Relaxed point defects in SnCa3Se4 (Cmmm)

Each is one defect in a periodic cell, named by the atoms that it adds and removes. Nearby atoms may have rearranged, and its site needn't be the most stable one. Unless it was free, the lattice is the bulk crystal's, which may come from another functional.

Se in place of one Ca atom (Ca17Se25Sn6, charge +2), relaxed in r2SCAN:
48
Lattice="-5.98 4.2339 -8.4355 5.98 4.2339 -8.4355 0 -8.4678 -8.4355" pbc="T T T"
Se 0.001 2.059 -23.148
Sn 0.002 -0.018 -21.055
Ca -2.984 -2.103 -18.991
Ca 2.984 -2.105 -18.989
Se -0.004 2.168 -19.008
Se -0.002 -2.29 -18.857
Sn -5.975 -4.227 -16.872
Se -3.023 -0.004 -16.87
Sn -0.002 0.016 -16.899
Se 3.023 -0.009 -16.869
Ca -0.002 4.229 -16.878
Ca -2.983 -2.112 -14.755
Ca 2.983 -2.115 -14.754
Ca -2.99 2.127 -14.781
Ca 2.99 2.126 -14.781
Se 0 6.35 -14.814
Se 0 2.083 -14.719
Se -0.004 -1.89 -14.526
Se -2.971 -4.228 -12.667
Se 2.966 -4.229 -12.666
Se -2.925 0.003 -12.66
Sn 0.002 0.002 -12.664
Se 2.925 0.001 -12.659
Se -2.97 4.231 -12.651
Ca -0.002 4.248 -12.667
Ca -0.002 -4.242 -12.647
Se 2.97 4.229 -12.649
Se 0.002 1.888 -10.794
Se -0.001 -2.079 -10.595
Ca -2.982 2.117 -10.565
Ca 2.983 2.116 -10.563
Se 0 -6.35 -10.503
Ca -2.992 -2.124 -10.538
Ca 2.989 -2.123 -10.539
Se -3.025 0.012 -8.45
Ca 0.001 -4.228 -8.438
Sn 0.002 -0.021 -8.426
Se 3.021 0.009 -8.45
Se -3.138 4.236 -8.44
Se -0.019 4.227 -8.425
Se 3.164 4.233 -8.44
Se -0.004 2.306 -6.47
Se 0.002 -2.165 -6.309
Ca -2.99 2.106 -6.326
Ca 2.987 2.106 -6.328
Sn -0.002 0.01 -4.254
Ca 0 -4.234 -4.225
Se -0.001 -2.054 -2.18

Se in place of one Ca atom (Ca17Se25Sn6, charge -2), relaxed in r2SCAN:
48
Lattice="-5.98 4.2339 -8.4355 5.98 4.2339 -8.4355 0 -8.4678 -8.4355" pbc="T T T"
Sn 0.056 -0.014 -21.068
Se 0.09 -1.964 -19.109
Ca 3.015 -2.097 -19.002
Se 0.041 2.184 -18.984
Ca -2.868 -2.215 -18.887
Se 0.034 6.255 -18.868
Se -2.96 0.035 -16.864
Se 3.049 0.01 -16.872
Sn 0.046 -0.1 -16.844
Ca 0.041 4.215 -16.823
Se -3.47 -3.984 -16.629
Se 0.014 -2.163 -14.793
Ca 2.986 -2.137 -14.78
Ca -2.953 2.138 -14.756
Ca 3.038 2.139 -14.757
Ca -2.967 -2.004 -14.676
Se 0.045 2.168 -14.732
Se 0.019 6.281 -14.741
Ca 0.053 -4.215 -12.683
Sn 0.083 -0.065 -12.74
Ca -5.962 0.029 -12.654
Se 3.061 -0.013 -12.677
Se -2.914 4.233 -12.658
Se 3.009 4.286 -12.692
Se 3.008 -4.254 -12.616
Se -2.898 -4.2 -12.639
Se -2.998 0.041 -12.623
Ca 0.046 4.236 -12.548
Se 0.213 1.953 -10.734
Ca 3.067 2.121 -10.566
Se 0.025 -6.284 -10.546
Ca -2.956 -2.106 -10.534
Se 0.047 -2.148 -10.54
Ca 3.042 -2.12 -10.546
Ca -2.931 2.114 -10.535
Se -1.292 3.714 -8.959
Sn 0.061 0.125 -8.484
Se 2.877 4.22 -8.453
Ca 0.047 -4.211 -8.445
Se -2.982 -0.019 -8.431
Se 3.049 0 -8.435
Sn 5.664 4.194 -8.444
Se -0.029 -6.188 -6.359
Ca -2.853 2.216 -6.442
Se 0.042 -2.135 -6.336
Ca 3.015 2.118 -6.304
Se 0.094 2.043 -6.145
Sn 0.044 0.089 -4.233

Se in place of one Ca atom (Ca17Se25Sn6, charge -4), loosely relaxed in r2SCAN:
48
Lattice="-5.98 4.2339 -8.4355 5.98 4.2339 -8.4355 0 -8.4678 -8.4355" pbc="T T T"
Sn 0.016 -0.055 -21.058
Se -0.03 -2.073 -19.112
Ca -3.038 -2.051 -18.991
Ca 2.936 -2.132 -18.986
Se 0.023 2.147 -18.993
Se 0.062 6.147 -18.818
Sn 5.801 -4.13 -16.862
Se -3.499 -3.888 -16.903
Se 2.998 0.025 -16.89
Se -3.021 0.093 -16.88
Sn 0.001 -0.155 -16.846
Ca 0.044 4.192 -16.812
Se -0.044 -2.287 -14.973
Ca 2.925 -2.153 -14.847
Ca -3.022 -2.062 -14.796
Se 0.031 2.112 -14.804
Ca 3.051 2.141 -14.747
Ca -2.987 2.164 -14.737
Se 0.075 6.301 -14.741
Sn 0.065 -0.142 -12.809
Se -2.954 -4.194 -12.673
Ca 0.002 -4.194 -12.686
Se 2.984 -4.176 -12.651
Se 3.086 -0.027 -12.7
Ca 0.096 4.23 -12.667
Se 3.043 4.288 -12.698
Ca -5.933 0.009 -12.616
Se -2.979 0.039 -12.645
Se -2.84 4.243 -12.621
Se 0.24 1.885 -11.097
Se 0.022 -2.173 -10.603
Ca -2.947 -2.071 -10.559
Ca 3.069 2.141 -10.552
Se -0.091 -6.202 -10.484
Ca 2.989 -2.046 -10.539
Ca -2.756 2.28 -10.365
Sn -0.022 0.703 -8.459
Se 2.781 4.253 -8.481
Ca -0.006 -4.124 -8.419
Se -3.024 -0.067 -8.419
Se 3.094 0.034 -8.413
Se -0.858 3.131 -8.429
Ca -2.767 2.282 -6.492
Se -0.071 -6.191 -6.367
Ca 3.054 2.157 -6.335
Se 0.038 -2.15 -6.224
Se 0.236 1.885 -5.767
Sn 0.112 -0.081 -4.055

Se in place of one Ca atom (Ca17Se25Sn6, charge +1, atomic moments summing to 0.7 μB), relaxed in r2SCAN:
48
Lattice="-5.98 4.2339 -8.4355 5.98 4.2339 -8.4355 0 -8.4678 -8.4355" pbc="T T T"
Se 0.005 2.05 -23.15
Sn 0.002 -0.003 -21.042
Ca -2.985 -2.104 -18.985
Ca 2.984 -2.108 -18.982
Se -0.002 2.158 -19.007
Se -0.004 -2.297 -18.846
Se -3.022 -0.01 -16.864
Se 3.023 -0.014 -16.863
Ca -0.002 4.236 -16.897
Sn -0.002 -0.022 -16.819
Ca -2.988 2.123 -14.777
Ca 2.987 2.123 -14.776
Se 0.001 2.161 -14.772
Se -0.001 6.345 -14.813
Ca -2.961 -2.103 -14.739
Ca 2.966 -2.105 -14.737
Se 0.002 -1.987 -14.603
Se -2.972 -4.237 -12.661
Ca 0 -4.224 -12.652
Se 2.971 -4.238 -12.661
Se -3.008 0 -12.661
Sn 0.002 0.005 -12.664
Se 3.009 0.003 -12.658
Se -2.975 4.239 -12.657
Ca -0.002 4.23 -12.66
Se 2.972 4.239 -12.655
Se 0 1.988 -10.714
Ca -2.963 2.106 -10.584
Ca 2.962 2.108 -10.579
Se 0 -6.344 -10.504
Se -0.001 -2.155 -10.544
Ca -2.99 -2.12 -10.542
Ca 2.989 -2.12 -10.543
Se -3.024 0.017 -8.456
Sn 0 0.017 -8.508
Se 3.022 0.014 -8.456
Sn 0.004 -8.459 -8.434
Ca 0.003 -4.235 -8.42
Se -3.101 4.233 -8.44
Se -0.029 4.219 -8.42
Se 3.13 4.233 -8.439
Se -0.005 2.317 -6.482
Se 0.001 -2.155 -6.31
Ca -2.991 2.106 -6.332
Ca 2.988 2.109 -6.335
Sn -0.004 -0.008 -4.263
Ca 0 -4.234 -4.226
Se -0.003 -2.043 -2.18

Se in place of one Ca atom (Ca17Se25Sn6, charge -1, atomic moments summing to 0.7 μB), loosely relaxed in r2SCAN:
48
Lattice="-5.98 4.2339 -8.4355 5.98 4.2339 -8.4355 0 -8.4678 -8.4355" pbc="T T T"
Sn 0.051 -0.005 -21.09
Se 0.086 -1.938 -19.124
Ca 3.011 -2.081 -19.02
Se 0.043 2.193 -18.973
Ca -2.882 -2.151 -18.935
Se 0 6.245 -18.852
Se -2.966 0.019 -16.877
Sn 0.053 -0.024 -16.917
Se 3.044 0.022 -16.888
Se -3.472 -4.153 -16.827
Ca 0.032 4.217 -16.809
Ca -2.994 -2.067 -14.754
Ca 3.01 -2.113 -14.777
Ca 3.032 2.14 -14.756
Se 0.014 -2.081 -14.706
Ca -2.951 2.13 -14.745
Se 0.041 2.147 -14.719
Se 0.018 6.301 -14.742
Sn 0.058 -0.069 -12.755
Se -2.904 -4.201 -12.683
Ca 0.048 -4.233 -12.671
Ca -5.947 0.03 -12.657
Se 3.04 -0.009 -12.673
Se 2.997 4.269 -12.671
Se 3.004 -4.235 -12.634
Se -2.954 0.028 -12.641
Se -2.907 4.229 -12.621
Ca 0.04 4.258 -12.565
Se 0.075 1.887 -10.817
Ca -2.951 -2.093 -10.554
Se 0.043 -2.117 -10.576
Ca 3.019 2.101 -10.564
Se 0.014 -6.292 -10.535
Ca 3.035 -2.112 -10.545
Ca -2.885 2.169 -10.465
Se -1.089 3.829 -8.755
Ca 0.04 -4.194 -8.468
Se 2.932 4.215 -8.455
Se -2.977 -0.007 -8.422
Se 3.037 -0.007 -8.42
Sn 0.035 0.073 -8.393
Sn 5.672 4.186 -8.45
Se -0.017 -6.185 -6.39
Ca -2.852 2.179 -6.4
Se 0.041 -2.134 -6.345
Ca 3.014 2.098 -6.279
Se 0.102 1.997 -6.095
Sn 0.055 0.066 -4.178

Se in place of one Ca atom (Ca17Se25Sn6, charge -3, atomic moments summing to 0.7 μB), loosely relaxed in r2SCAN:
48
Lattice="-5.98 4.2339 -8.4355 5.98 4.2339 -8.4355 0 -8.4678 -8.4355" pbc="T T T"
Sn 0.018 -0.036 -21.039
Se -0.004 -2.068 -19.101
Ca -3.003 -2.084 -18.979
Ca 2.964 -2.123 -18.992
Se 0.029 2.162 -18.992
Se 0.062 6.182 -18.84
Sn 5.729 -4.191 -16.866
Se -3.503 -4.041 -16.891
Se 3.012 0.016 -16.893
Se -3.005 0.051 -16.879
Sn 0.016 -0.132 -16.842
Ca 0.025 4.203 -16.826
Se -0.014 -2.248 -14.919
Ca -2.998 -2.087 -14.79
Ca 2.952 -2.143 -14.824
Se 0.041 2.137 -14.797
Ca 3.052 2.135 -14.755
Ca -2.982 2.153 -14.753
Se 0.065 6.315 -14.757
Sn 0.068 -0.119 -12.783
Se -2.94 -4.203 -12.668
Ca 0.017 -4.172 -12.661
Se -2.983 0.029 -12.654
Se 3.086 -0.031 -12.702
Ca 0.091 4.245 -12.665
Se 3.043 4.281 -12.694
Se 2.995 -4.198 -12.639
Ca -5.935 0.014 -12.645
Se -2.85 4.232 -12.62
Se 0.239 1.938 -11.026
Ca -2.946 -2.078 -10.561
Se 0.025 -2.137 -10.572
Ca 3.073 2.108 -10.574
Se -0.051 -6.222 -10.498
Ca 2.995 -2.061 -10.532
Ca -2.792 2.221 -10.435
Sn -0.093 0.714 -8.463
Se 2.841 4.211 -8.465
Ca 0.006 -4.134 -8.426
Se -3.01 -0.043 -8.425
Se 3.065 0.027 -8.417
Se -0.985 3.337 -8.435
Se -0.046 -6.212 -6.38
Ca -2.794 2.242 -6.434
Se 0.036 -2.128 -6.261
Ca 3.056 2.119 -6.306
Se 0.219 1.939 -5.835
Sn 0.104 -0.06 -4.11

Se in place of one Sn atom (Ca18Se25Sn5, charge +2), relaxed in r2SCAN:
48
Lattice="-5.98 4.2339 -8.4355 5.98 4.2339 -8.4355 0 -8.4678 -8.4355" pbc="T T T"
Sn 0.003 -0.007 -21.064
Se 0.003 -2.192 -18.976
Ca -2.979 -2.108 -18.991
Ca 2.984 -2.103 -18.995
Se 0.002 2.182 -19.025
Se -5.977 -4.227 -16.865
Se -3.01 -0.016 -16.867
Sn 0.002 0.03 -16.875
Se 3.013 -0.015 -16.872
Ca 0.002 4.22 -16.883
Se 0.002 6.497 -14.962
Se 0.005 -2.173 -14.796
Ca -2.974 -2.11 -14.759
Ca 2.979 -2.11 -14.757
Ca -2.984 2.123 -14.78
Ca 2.988 2.118 -14.78
Se 0.003 2.177 -14.766
Se 2.957 -4.25 -12.651
Se -2.954 -4.246 -12.654
Ca 0.002 -4.212 -12.679
Se -3.041 0.002 -12.658
Sn 0.003 0 -12.659
Se 3.047 -0.007 -12.666
Se -2.952 4.245 -12.667
Se 2.957 4.243 -12.666
Ca 0 4.206 -12.639
Se 0.001 -2.177 -10.557
Ca -2.978 2.11 -10.56
Ca 2.98 2.104 -10.564
Ca -2.985 -2.123 -10.541
Ca 2.988 -2.124 -10.542
Se -0.001 2.172 -10.522
Se 0.001 -6.498 -10.359
Se -5.977 2.277 -10.38
Se 3.014 0.013 -8.453
Ca 0.002 -4.22 -8.441
Se -3.008 0.01 -8.448
Sn 0.003 -0.031 -8.443
Se -3.235 4.231 -8.442
Ca -0.003 4.234 -8.442
Se 3.243 4.234 -8.441
Se -0.001 -6.526 -6.521
Se 0.002 -2.189 -6.297
Ca -2.978 2.104 -6.327
Ca 2.982 2.099 -6.327
Se 0.002 2.192 -6.347
Ca 0.002 -4.214 -4.204
Sn 0.002 -0.002 -4.248

Se in place of one Sn atom (Ca18Se25Sn5, charge +1, atomic moments summing to 0.7 μB), loosely relaxed in r2SCAN:
48
Lattice="-5.98 4.2339 -8.4355 5.98 4.2339 -8.4355 0 -8.4678 -8.4355" pbc="T T T"
Sn 0.001 -0.016 -21.071
Ca -2.966 -2.141 -18.965
Se 0.002 -2.148 -19.028
Ca 2.97 -2.139 -18.97
Se 0.002 2.191 -19.011
Se 0.003 6.498 -18.8
Se -3.011 -0.008 -16.871
Sn 0.001 0.016 -16.874
Se 3.013 -0.008 -16.874
Ca 0.002 4.239 -16.878
Se -5.975 -4.21 -16.847
Se 0.002 6.516 -14.961
Ca -2.96 -2.144 -14.786
Se 0.003 -2.149 -14.761
Ca 2.965 -2.143 -14.784
Ca -2.988 2.118 -14.775
Ca 2.992 2.116 -14.775
Se 0.002 2.182 -14.771
Ca 0.001 -4.222 -12.669
Se -3.046 -0.002 -12.662
Sn 0.002 -0.001 -12.659
Se 3.051 -0.009 -12.668
Se -2.949 4.25 -12.682
Se 2.953 4.251 -12.682
Se -2.951 -4.255 -12.64
Se 2.954 -4.258 -12.637
Ca 0.001 4.215 -12.65
Se 0.002 -2.181 -10.555
Se 0.002 2.146 -10.559
Ca -2.988 -2.12 -10.548
Ca 2.991 -2.121 -10.548
Ca -2.968 2.138 -10.535
Ca 2.971 2.136 -10.538
Se 0.001 -6.512 -10.358
Se 3.014 0.004 -8.451
Ca 0.002 -4.233 -8.449
Se -3.009 0.002 -8.447
Sn 0.003 -0.013 -8.441
Se -2.883 4.23 -8.444
Ca -0.001 4.232 -8.443
Se 2.887 4.233 -8.442
Se 0 -6.53 -6.558
Ca -2.963 2.136 -6.354
Ca 2.968 2.133 -6.354
Se 0.002 -2.201 -6.31
Se 0.002 2.149 -6.299
Ca 0.002 -4.189 -4.178
Sn 0.003 0.001 -4.232

Ca in place of one Se atom (Ca19Se23Sn6, charge +2), loosely relaxed in r2SCAN:
48
Lattice="-5.98 4.2339 -8.4355 5.98 4.2339 -8.4355 0 -8.4678 -8.4355" pbc="T T T"
Sn -0.411 0.08 -20.635
Ca 2.883 -2.016 -19.096
Se -0.097 -2.093 -18.951
Ca -3.086 -2.137 -18.905
Se -0.052 2.175 -18.897
Se 3.007 0.015 -16.902
Se -3.053 0.056 -16.877
Se -2.954 -4.146 -16.753
Sn 0.107 0.102 -16.757
Ca -0.026 4.305 -16.825
Ca -5.011 -3.733 -14.766
Se 0.284 -2.196 -14.765
Ca 3.142 -2.09 -14.784
Ca -2.465 -1.793 -14.766
Ca 2.977 2.14 -14.775
Ca -3.012 2.178 -14.757
Se -0.007 2.19 -14.748
Se 0 6.312 -14.741
Se -2.952 -4.112 -12.78
Ca -0.038 -4.201 -12.677
Se 3.022 -0.011 -12.681
Ca -0.027 4.27 -12.661
Se 2.913 -4.233 -12.568
Se -3.04 0.064 -12.645
Sn 0.068 0.075 -12.585
Se 2.947 4.242 -12.648
Se -2.997 4.271 -12.62
Se -0.117 -6.293 -10.63
Ca -2.998 -2.075 -10.579
Ca 2.935 2.096 -10.601
Se 5.924 2.084 -10.603
Se -0.036 2.181 -10.555
Se -0.032 -2.154 -10.538
Ca 2.918 -2.039 -10.489
Ca -3.02 2.164 -10.523
Sn 5.543 4.355 -8.897
Se -3.04 0.009 -8.468
Sn -0.015 0.005 -8.457
Se 2.891 4.266 -8.535
Ca -0.008 -4.244 -8.436
Se 2.988 0.056 -8.428
Ca -0.045 4.225 -8.429
Se -0.024 -2.184 -6.347
Ca -2.906 2.012 -6.334
Ca 3.006 2.118 -6.314
Se 0.04 2.164 -6.34
Sn 0.005 -0.021 -4.358
Ca -0.002 -4.265 -4.263

Ca in place of one Se atom (Ca19Se23Sn6, charge +4), loosely relaxed in r2SCAN:
48
Lattice="-5.98 4.2339 -8.4355 5.98 4.2339 -8.4355 0 -8.4678 -8.4355" pbc="T T T"
Sn -0.406 0.008 -20.597
Ca 2.889 -2.039 -19.112
Se -0.107 -2.068 -19.011
Se -0.056 2.173 -18.969
Ca -3.099 -2.151 -18.911
Se 3.045 -0.052 -16.875
Se -3.107 -0.002 -16.854
Ca -0.02 4.237 -16.808
Se -2.94 -4.163 -16.746
Sn 0.099 0.119 -16.749
Ca -4.937 -3.989 -14.755
Se 0.217 -2.159 -14.802
Ca 2.966 -2.111 -14.773
Ca -2.49 -1.833 -14.752
Se -0.007 2.141 -14.761
Ca 2.992 2.113 -14.775
Ca -3.026 2.153 -14.759
Se 0.015 6.201 -14.735
Se -2.936 -4.136 -12.783
Ca -0.027 -4.216 -12.705
Se 3.071 -0.057 -12.7
Se -3.102 0.036 -12.651
Ca -0.016 4.218 -12.659
Se 2.932 -4.235 -12.595
Sn 0.044 0.103 -12.602
Se -2.999 4.245 -12.609
Se 2.962 4.199 -12.628
Se -0.117 -6.291 -10.6
Ca -3.013 -2.086 -10.593
Se -0.032 -2.098 -10.646
Ca 2.901 2.083 -10.576
Ca 2.93 -2.059 -10.495
Ca -2.989 2.153 -10.496
Se -0.038 2.166 -10.531
Se 5.921 2.245 -10.411
Sn 5.547 4.372 -8.901
Ca -0.02 -4.027 -8.609
Se -3.034 -0.036 -8.489
Sn 0.003 0.016 -8.481
Se 2.917 4.274 -8.517
Se 2.992 0.028 -8.443
Ca -0.04 4.219 -8.443
Se 0.076 2.158 -6.353
Se -0.02 -2.224 -6.322
Ca -2.85 1.902 -6.34
Ca 3.035 2.07 -6.317
Sn 0.035 0.022 -4.4
Ca -0.02 -3.997 -4.03

Ca in place of one Se atom (Ca19Se23Sn6, charge -2), loosely relaxed in r2SCAN:
48
Lattice="-5.98 4.2339 -8.4355 5.98 4.2339 -8.4355 0 -8.4678 -8.4355" pbc="T T T"
Ca 0.626 0.436 -23.358
Sn -0.449 0.292 -20.46
Se 0.107 6.001 -19.081
Ca 3.005 -2.152 -19.032
Ca -2.873 -2.037 -18.965
Se 0.102 -2.559 -18.866
Se 0.071 2.566 -18.947
Sn -0.184 -0.008 -17.51
Se 3.059 -0.014 -16.966
Se -3.016 0.08 -16.855
Se 2.833 -4.284 -16.732
Se -2.982 -4.164 -16.744
Ca 0.013 4.316 -16.725
Se 0.152 -2.134 -14.781
Ca 3.029 -2.067 -14.801
Ca -2.616 -1.883 -14.783
Ca 2.961 2.06 -14.829
Ca -2.985 2.191 -14.713
Se -0.012 2.159 -14.741
Se -0.01 6.218 -14.635
Ca -5.916 -0.137 -12.898
Se -3.033 -4.134 -12.771
Se 2.846 -4.162 -12.676
Ca -0.07 -4.091 -12.713
Se 3.06 0.014 -12.669
Se -2.939 0.053 -12.65
Sn 0.06 0.075 -12.656
Se 2.902 4.17 -12.728
Ca -0.043 4.145 -12.622
Se -2.979 4.246 -12.562
Se 0.162 -5.921 -10.621
Ca -2.963 -2.081 -10.567
Se 0.006 -2.082 -10.52
Ca 2.98 -2.037 -10.519
Ca -2.988 2.144 -10.495
Se 0.017 2.089 -10.506
Ca 3.062 2.155 -10.535
Sn 5.42 4.376 -9.33
Ca 0.007 -4.206 -8.397
Se -2.986 0.002 -8.424
Se 3.021 0.043 -8.408
Sn 0 -0.003 -8.345
Ca -0.054 4.112 -8.317
Se -0.006 -2.149 -6.342
Ca -2.945 2.056 -6.299
Se -0.02 2.117 -6.241
Ca 2.98 2.084 -6.226
Sn -0.252 -0.038 -3.849

Ca in place of one Se atom (Ca19Se23Sn6, charge +3, atomic moments summing to 0.2 μB), loosely relaxed in r2SCAN:
48
Lattice="-5.98 4.2339 -8.4355 5.98 4.2339 -8.4355 0 -8.4678 -8.4355" pbc="T T T"
Sn -0.392 0.023 -20.59
Ca 2.895 -2.023 -19.096
Se -0.099 -2.08 -18.976
Ca -3.092 -2.137 -18.905
Se -0.053 2.179 -18.932
Se -3.066 0.04 -16.866
Se 3.019 -0.001 -16.892
Ca -0.025 4.275 -16.813
Se -2.954 -4.142 -16.744
Sn 0.1 0.113 -16.739
Ca -5.019 -3.817 -14.771
Se 0.252 -2.171 -14.783
Ca 3.072 -2.08 -14.778
Ca -2.488 -1.806 -14.754
Ca 2.984 2.138 -14.774
Ca -3.018 2.176 -14.756
Se -0.007 2.167 -14.748
Se 0.007 6.272 -14.741
Se -2.958 -4.112 -12.788
Ca -0.033 -4.199 -12.686
Se 3.034 -0.018 -12.683
Ca -0.023 4.252 -12.666
Se 2.931 -4.224 -12.58
Se -3.063 0.066 -12.639
Sn 0.057 0.088 -12.588
Se 2.952 4.235 -12.64
Se -2.999 4.269 -12.615
Se -0.113 -6.29 -10.609
Ca -3.003 -2.072 -10.58
Se -0.032 -2.132 -10.573
Ca 2.911 2.096 -10.592
Ca 2.923 -2.042 -10.489
Se 5.915 2.146 -10.538
Ca -3.004 2.168 -10.51
Se -0.039 2.182 -10.545
Sn 5.575 4.289 -8.954
Ca -0.011 -4.144 -8.495
Se -3.039 -0.001 -8.475
Sn -0.009 0.01 -8.471
Se 2.923 4.277 -8.525
Se 2.989 0.051 -8.434
Ca -0.039 4.227 -8.434
Se -0.021 -2.178 -6.335
Ca -2.89 1.981 -6.338
Ca 3.022 2.104 -6.316
Se 0.054 2.171 -6.344
Sn 0.017 0.015 -4.393
Ca -0.013 -4.17 -4.198

Ca in place of one Se atom (Ca19Se23Sn6, charge +1, atomic moments summing to 0.6 μB), loosely relaxed in r2SCAN:
48
Lattice="-5.98 4.2339 -8.4355 5.98 4.2339 -8.4355 0 -8.4678 -8.4355" pbc="T T T"
Sn -0.509 0.288 -20.542
Ca 2.854 -2.048 -19.096
Se -0.034 -2.295 -18.892
Ca -2.995 -2.111 -18.945
Se -0.033 2.347 -18.85
Sn 5.544 -3.877 -17.288
Sn 0.079 0.035 -16.877
Se 3.008 0.007 -16.92
Se -3.041 0.054 -16.893
Ca -0.016 4.372 -16.799
Se -2.979 -4.146 -16.74
Se 0.238 -2.146 -14.814
Ca 3.126 -2.115 -14.799
Ca -2.521 -1.828 -14.792
Ca 2.979 2.116 -14.788
Ca -2.999 2.167 -14.761
Se -0.001 2.16 -14.761
Ca -5.063 -3.799 -14.699
Se 0.004 6.278 -14.675
Se -2.962 -4.113 -12.768
Ca -0.061 -4.15 -12.716
Ca -5.968 -0.041 -12.694
Se 3.024 -0.014 -12.689
Se -3.017 0.054 -12.665
Se 2.969 4.214 -12.656
Se 2.825 -4.189 -12.625
Sn 0.065 0.086 -12.625
Ca -0.009 4.225 -12.631
Se -2.985 4.258 -12.623
Se -0.103 -6.241 -10.709
Ca -2.997 -2.063 -10.573
Se 5.962 2.037 -10.648
Ca 2.996 2.105 -10.579
Se -0.036 -2.154 -10.533
Ca 2.907 -2.025 -10.486
Se -0.02 2.122 -10.543
Ca -3.037 2.159 -10.519
Ca -0.011 -4.275 -8.479
Se -3.021 0.008 -8.457
Se 2.891 4.264 -8.507
Sn -0.014 -0.004 -8.45
Se 2.992 0.056 -8.416
Ca -0.042 4.18 -8.418
Se -0.015 -2.223 -6.363
Ca -2.895 2.006 -6.323
Ca 3.02 2.128 -6.304
Se 0.044 2.152 -6.322
Sn 0.008 -0.08 -4.308

Ca in place of one Se atom (Ca19Se23Sn6, charge -1, atomic moments summing to 0.3 μB), loosely relaxed in r2SCAN:
48
Lattice="-5.98 4.2339 -8.4355 5.98 4.2339 -8.4355 0 -8.4678 -8.4355" pbc="T T T"
Ca 0.683 0.397 -23.448
Sn -0.395 0.403 -20.571
Ca 2.962 -2.143 -19.051
Se 0.116 5.986 -19.051
Ca -2.92 -2.079 -18.962
Se 0.001 2.522 -18.901
Se 0.058 -2.532 -18.848
Sn -0.063 -0.037 -17.41
Se 3.051 -0.033 -16.942
Se -2.985 0.072 -16.884
Se -2.963 -4.176 -16.752
Se 2.855 -4.257 -16.728
Ca 0.01 4.324 -16.7
Se 0.157 -2.106 -14.826
Ca 3.011 -2.096 -14.753
Ca -2.603 -1.891 -14.795
Se -0.007 2.142 -14.753
Ca 2.973 2.069 -14.817
Ca -2.991 2.186 -14.722
Se -0.007 6.225 -14.592
Se -3.045 -4.119 -12.794
Ca -5.931 -0.112 -12.814
Ca -0.066 -4.078 -12.731
Se -2.964 0.037 -12.669
Se 3.056 0.013 -12.674
Sn 0.059 0.09 -12.679
Se 2.908 4.168 -12.709
Se 2.86 -4.153 -12.614
Ca -0.044 4.139 -12.602
Se -2.985 4.232 -12.563
Se 0.086 -5.911 -10.634
Ca -2.984 -2.074 -10.569
Se -0.018 -2.067 -10.543
Ca 2.941 -2.005 -10.501
Ca -2.985 2.126 -10.499
Se 0.024 2.076 -10.5
Ca 3.065 2.147 -10.527
Sn 5.41 4.366 -9.372
Ca 0.02 -4.132 -8.468
Se -2.991 -0.008 -8.424
Se 3.016 0.056 -8.391
Sn 0.001 0.007 -8.348
Ca -0.038 4.097 -8.332
Se -0.004 -2.197 -6.336
Ca -2.925 2.034 -6.294
Se -0.004 2.121 -6.236
Ca 2.986 2.093 -6.209
Sn -0.229 -0.062 -3.875

Ca in place of one Se atom (Ca19Se23Sn6, charge -3, atomic moments summing to 0.4 μB), relaxed in r2SCAN:
48
Lattice="-5.98 4.2339 -8.4355 5.98 4.2339 -8.4355 0 -8.4678 -8.4355" pbc="T T T"
Ca 0.669 0.432 -23.224
Sn -0.708 0.667 -20.534
Se 0.095 5.964 -19.134
Ca 2.928 -2.087 -19.033
Ca -2.913 -2.039 -19.013
Se 0.04 -2.489 -18.92
Se 0.374 2.601 -18.805
Sn -0.235 0.06 -17.66
Se 3.085 -0.031 -16.921
Se -3.049 0.087 -16.86
Se -3.007 -4.161 -16.763
Ca 0.041 4.347 -16.699
Se 0.16 -2.121 -14.808
Ca 3.029 -2.125 -14.757
Ca -2.591 -1.872 -14.809
Ca 2.974 2.046 -14.815
Ca -2.989 2.168 -14.711
Se 0 2.161 -14.735
Se 0.004 6.223 -14.624
Ca -5.908 -0.236 -12.861
Se 2.684 -4.353 -12.792
Se -3.008 -4.145 -12.788
Ca -0.109 -4.111 -12.771
Se -2.904 0.038 -12.653
Sn 0.073 0.049 -12.686
Se 3.057 0.025 -12.663
Se 2.903 4.174 -12.677
Ca -0.049 4.141 -12.621
Se -2.972 4.213 -12.573
Se 0.095 -5.898 -10.609
Ca -2.836 -2.115 -10.55
Se 0.053 -2.113 -10.554
Ca 2.991 -2.065 -10.558
Ca -2.992 2.126 -10.511
Se 0.018 2.085 -10.5
Ca 3.069 2.119 -10.519
Sn 5.448 4.517 -9.163
Ca 0.009 -4.215 -8.372
Se -2.921 0.018 -8.393
Se 3.071 0.006 -8.423
Ca -0.072 4.156 -8.36
Se 2.818 4.183 -8.362
Sn -0.007 -0.007 -8.307
Se -0.005 -2.192 -6.311
Ca 2.97 2.023 -6.278
Ca -2.927 2.054 -6.298
Se -0.025 2.11 -6.327
Sn -0.271 -0.087 -3.673
